Relaxed surfaces of LaZnFO2 (Pnma)

Miller indices refer to the conventional cell with roughly a = 5.6 Å, b = 8.3 Å, c = 5.5 Å. A slab's termination, or an adsorbate's site, needn't be the most stable one. Unless it was free, the lattice is the bulk crystal's, which may come from another functional.

A (121) slab (16 F, 16 La, 32 O and 16 Zn atoms), relaxed in r2SCAN with the first 32 atoms held:
80
Lattice="8.0466 0 0 -0.0618 11.3988 0 0 0 26.5339" pbc="T T F"
O 6.055 2.675 11.339
La 6.103 0.242 11.628
O 6.045 8.074 11.64
Zn 0.031 2.879 11.842
Zn 4.054 2.879 11.842
La 6.352 5.746 11.825
Zn 0 8.578 11.842
Zn 4.023 8.578 11.842
La 1.756 0.012 11.859
O 2.001 9.082 12.044
La 2.005 5.515 12.056
O 2.053 3.082 12.346
O 7.88 1.111 12.908
F 4.406 4.694 12.881
O 0.228 6.798 12.92
F 4.566 10.259 13.015
F 7.535 4.057 13.519
O 4.283 1.807 13.626
O 3.826 7.518 13.613
F 7.695 9.623 13.653
O 2.001 11.234 14.188
O 2.053 5.234 14.49
La 2.049 8.801 14.478
Zn 0.062 0.039 14.692
Zn 4.085 0.039 14.692
La 2.36 2.906 14.675
Zn 0.031 5.738 14.692
Zn 4.054 5.738 14.692
La 5.749 8.571 14.709
La 6.059 2.675 14.906
O 6.055 6.242 14.894
O 6.107 0.243 15.195
F 7.86 3.435 7.932
F 7.877 9.253 8.047
O 3.902 1.895 8.126
O 3.997 7.583 8.199
O 1.847 5.341 8.503
Zn 3.957 0.135 8.948
La 2.093 3.048 8.86
Zn 3.733 5.82 8.924
La 5.816 2.863 9.019
O 1.883 11.025 8.954
Zn 7.978 11.178 9.046
Zn 0.053 5.514 9.057
La 2.213 8.748 9.069
O 6.243 0.516 9.176
La 5.944 8.327 9.189
O 6.253 5.94 9.355
O 3.889 4.125 9.988
O 4.215 9.803 10.005
F 0.469 7.429 10.11
F 0.585 1.694 10.2
F 3.723 1.102 10.839
F 3.504 6.913 10.752
O 0.201 4.602 10.866
O 7.806 10.3 10.86
F 0.393 1.816 15.695
O 4.295 4.016 15.674
O 3.853 9.715 15.668
F 0.55 7.403 15.781
F 3.531 1.224 16.334
F 3.585 6.888 16.424
O 7.886 4.514 16.529
O 0.165 10.192 16.546
O 5.848 8.377 17.179
La 6.157 5.989 17.345
O 5.919 2.402 17.358
La 6.347 0.055 17.515
Zn 4.123 3.138 17.488
La 1.841 5.568 17.465
Zn 4.001 8.803 17.477
Zn 0.16 2.783 17.586
O 2.172 3.292 17.58
Zn 0.321 8.496 17.61
La 1.962 11.269 17.674
O 2.207 8.975 18.03
O 0.058 6.734 18.334
O 0.214 1.023 18.408
F 4.224 5.063 18.487
F 4.241 10.882 18.602

A (120) slab (16 F, 16 La, 32 O and 16 Zn atoms), relaxed in r2SCAN with the first 32 atoms held:
80
Lattice="5.6679 0 0 0 13.9885 0 0 0 28.1921" pbc="T T F"
Zn 2.834 4.666 11.624
Zn 2.834 11.661 11.624
F 0.635 1.279 11.701
La 2.604 8.325 11.737
O 4.395 12.987 11.949
O 1.561 6.249 12.13
O 4.395 5.416 12.765
O 1.561 12.667 12.947
La 5.438 3.34 13.158
F 3.469 10.386 13.194
Zn 0 0.004 13.272
F 2.199 3.611 13.349
Zn 0 6.998 13.272
La 0.23 10.657 13.386
O 4.107 1.33 13.597
O 1.273 8.581 13.779
O 4.107 7.748 14.413
O 1.273 1.01 14.595
La 3.064 5.672 14.806
F 5.033 12.718 14.843
Zn 2.834 2.336 14.92
Zn 2.834 9.331 14.92
F 0.635 5.943 14.998
La 2.604 12.989 15.034
O 4.395 3.662 15.245
O 1.561 10.914 15.427
O 4.395 10.08 16.062
O 1.561 3.342 16.243
F 3.469 1.062 16.491
La 5.438 8.005 16.455
Zn 0 4.668 16.569
Zn 0 11.663 16.569
O 3.694 12.428 8.031
O 1.856 5.544 8.14
Zn 2.935 0.103 8.407
F 5.168 3.832 8.438
Zn 2.839 7.096 8.426
La 2.902 10.349 8.433
F 0.533 10.764 8.361
O 4.158 8.405 8.477
La 2.824 3.561 8.696
O 1.756 1.525 8.751
O 4.465 0.801 9.545
O 1.467 8.058 9.617
Zn 0.094 2.271 9.788
Zn 5.583 9.266 9.817
La 5.379 12.64 9.85
La 0.338 5.901 9.982
F 3.607 5.912 10.078
F 2.093 13.027 10.154
O 4.11 10.589 10.348
O 1.319 3.821 10.522
O 4.065 3.118 11.046
O 1.313 10.352 11.254
La 3.056 1.022 11.547
F 5.033 8.056 11.505
La 0.222 1.318 16.645
F 2.199 8.273 16.687
O 4.147 5.977 16.938
O 1.231 13.211 17.146
O 4.153 12.508 17.67
O 1.276 5.74 17.844
F 4.927 3.302 18.038
F 0.773 10.417 18.114
La 3.172 10.428 18.21
La 2.546 3.689 18.342
Zn 2.928 0.07 18.404
Zn 2.749 7.063 18.375
O 1.631 1.539 18.647
O 4.301 8.271 18.575
O 4.59 0.816 19.441
La 5.658 12.768 19.496
O 1.324 7.924 19.715
Zn 0.101 2.238 19.785
F 3.367 5.565 19.831
La 0.069 5.98 19.759
Zn 0.005 9.233 19.766
F 2.334 12.497 19.754
O 4.69 10.785 20.052
O 0.86 3.901 20.161

A (011) slab (12 F, 12 La, 24 O and 12 Zn atoms), relaxed in r2SCAN with the first 22 atoms held:
60
Lattice="5.7117 0 0 0 9.8647 0 0 0 29.5569" pbc="T T F"
Zn 2.856 1.676 12.459
Zn 0 6.608 12.459
F 2.99 3.693 13.099
F 5.577 8.625 13.099
O 1.271 1.353 13.788
La 5.514 3.196 13.807
O 1.585 6.286 13.788
La 3.053 8.128 13.807
O 4.126 1.188 14.023
O 4.441 6.12 14.023
Zn 0 0.047 14.778
Zn 2.856 4.98 14.778
O 1.271 3.839 15.533
O 1.585 8.772 15.533
La 2.659 1.832 15.75
O 4.126 3.674 15.769
La 0.197 6.764 15.75
O 4.441 8.606 15.769
F 0.134 1.335 16.458
F 2.722 6.267 16.458
Zn 0 3.352 17.098
Zn 2.856 8.284 17.098
F 5.557 7.885 7.303
F 4.743 1.483 7.392
Zn 5.564 9.69 8.011
O 1.445 0.127 9.046
La 0.052 6.14 8.971
La 3.04 2.035 9.111
O 1.521 4.33 9.257
O 4.338 4.262 9.402
O 4.25 9.635 9.465
Zn 2.745 8.57 9.763
Zn 0.138 3.308 10.25
O 1.743 7.072 10.257
O 4.593 6.81 10.933
O 1.592 2.131 10.989
La 2.9 5.135 11.013
La 0.149 0.238 11.125
O 4.451 2.092 11.17
F 2.614 9.421 11.823
F 0.379 4.612 11.894
F 3.235 0.415 17.663
F 5.47 5.471 17.734
O 1.595 2.935 18.387
La 3.005 4.789 18.431
La 0.044 9.757 18.544
O 4.448 2.896 18.568
O 1.737 8.082 18.624
Zn 2.994 1.719 19.307
O 4.599 7.82 19.3
Zn 5.601 6.322 19.794
O 1.394 5.257 20.092
O 1.482 0.765 20.155
O 4.377 0.697 20.3
La 0.184 2.992 20.446
O 4.301 4.9 20.511
La 2.908 8.752 20.586
Zn 2.708 5.202 21.546
F 1.887 3.544 22.165
F 2.701 7.007 22.254

A (140) slab (24 F, 24 La, 48 O and 24 Zn atoms), relaxed in r2SCAN with the first 40 atoms held:
120
Lattice="5.6679 0 0 0 24.2313 0 0 0 26.2386" pbc="T T F"
F 5.033 1.896 11.647
O 4.107 9.445 11.644
La 3.064 13.952 11.626
O 4.395 18.535 11.635
O 1.561 6.716 11.74
Zn 0 8.08 11.692
F 0.635 14.265 11.737
Zn 0 20.196 11.692
O 1.273 21.857 11.749
La 2.604 2.208 11.758
F 3.469 4.589 12.599
Zn 2.834 10.773 12.644
O 4.395 12.137 12.596
La 5.438 16.645 12.578
O 4.107 21.227 12.586
Zn 2.834 22.889 12.644
O 1.561 0.318 12.701
La 0.23 4.901 12.709
O 1.273 9.408 12.691
F 2.199 16.957 12.688
O 4.107 14.83 13.547
La 3.064 19.337 13.529
O 4.395 23.92 13.538
Zn 0 1.35 13.595
F 5.033 7.281 13.55
O 1.561 12.101 13.643
Zn 0 13.466 13.595
F 0.635 19.65 13.64
O 1.273 3.011 13.652
La 2.604 7.594 13.661
O 4.107 2.381 14.49
Zn 2.834 4.043 14.547
F 3.469 9.974 14.502
Zn 2.834 16.158 14.547
O 4.395 17.523 14.499
La 5.438 22.03 14.481
O 1.561 5.704 14.604
La 0.23 10.286 14.612
O 1.273 14.794 14.594
F 2.199 22.343 14.591
F 0.502 4.122 7.432
F 5.244 16.266 7.507
Zn 0.013 9.512 7.911
O 4.724 7.877 7.96
O 1.107 20.087 8.016
Zn 0.069 21.683 8.001
O 1.725 10.185 8.056
O 4.013 22.301 8.166
La 2.417 3.164 8.449
Zn 2.673 11.771 8.508
La 3.297 15.362 8.498
Zn 3.06 23.898 8.54
O 3.838 1.388 8.583
F 2.32 6.263 8.736
O 1.956 13.524 8.7
F 3.403 18.077 8.696
O 4.306 10.674 8.842
La 5.561 6.008 8.907
O 1.364 22.924 8.918
La 0.188 18.246 8.961
Zn 5.242 2.424 9.5
La 3.089 8.702 9.505
Zn 0.461 14.515 9.52
O 4.213 4.04 9.593
La 2.593 20.966 9.649
O 1.242 1.558 9.737
O 4.556 13.503 9.707
O 1.372 16.224 9.669
F 4.937 20.489 9.837
F 0.673 8.784 9.956
O 1.516 4.11 10.628
La 5.469 11.286 10.715
O 3.998 15.964 10.665
Zn 2.838 17.58 10.73
Zn 2.86 5.545 10.764
O 4.448 6.663 10.786
F 2.254 11.632 10.763
O 1.518 19.027 10.808
La 0.252 23.712 10.8
F 3.449 23.699 10.752
La 3.086 0.527 15.438
O 4.352 5.212 15.431
F 0.615 0.54 15.486
Zn 0.004 6.659 15.508
F 5.088 12.606 15.475
La 2.635 12.953 15.524
O 1.614 17.576 15.453
Zn 0.026 18.693 15.474
O 1.164 8.274 15.573
O 4.35 20.129 15.611
F 3.507 15.455 16.283
F 2.104 3.75 16.402
O 1.722 10.736 16.531
O 4.076 22.681 16.501
La 5.427 3.273 16.589
O 4.206 8.015 16.57
O 1.379 20.199 16.645
Zn 3.295 9.724 16.719
La 0.255 15.537 16.733
Zn 2.408 21.814 16.739
O 4.198 1.315 17.321
La 3.022 5.992 17.278
La 2.727 18.23 17.332
O 1.472 13.565 17.397
F 0.569 6.162 17.543
O 4.789 10.715 17.539
F 5.154 17.975 17.503
Zn 0.226 0.341 17.698
La 0.463 8.877 17.74
Zn 5.507 12.468 17.731
O 1.004 22.851 17.656
La 5.251 21.074 17.789
O 1.179 1.938 18.072
Zn 2.903 2.555 18.237
O 3.941 4.151 18.222
O 4.559 14.054 18.183
Zn 2.847 14.726 18.328
O 1.89 16.361 18.279
F 2.41 7.973 18.732
F 3.336 20.117 18.806
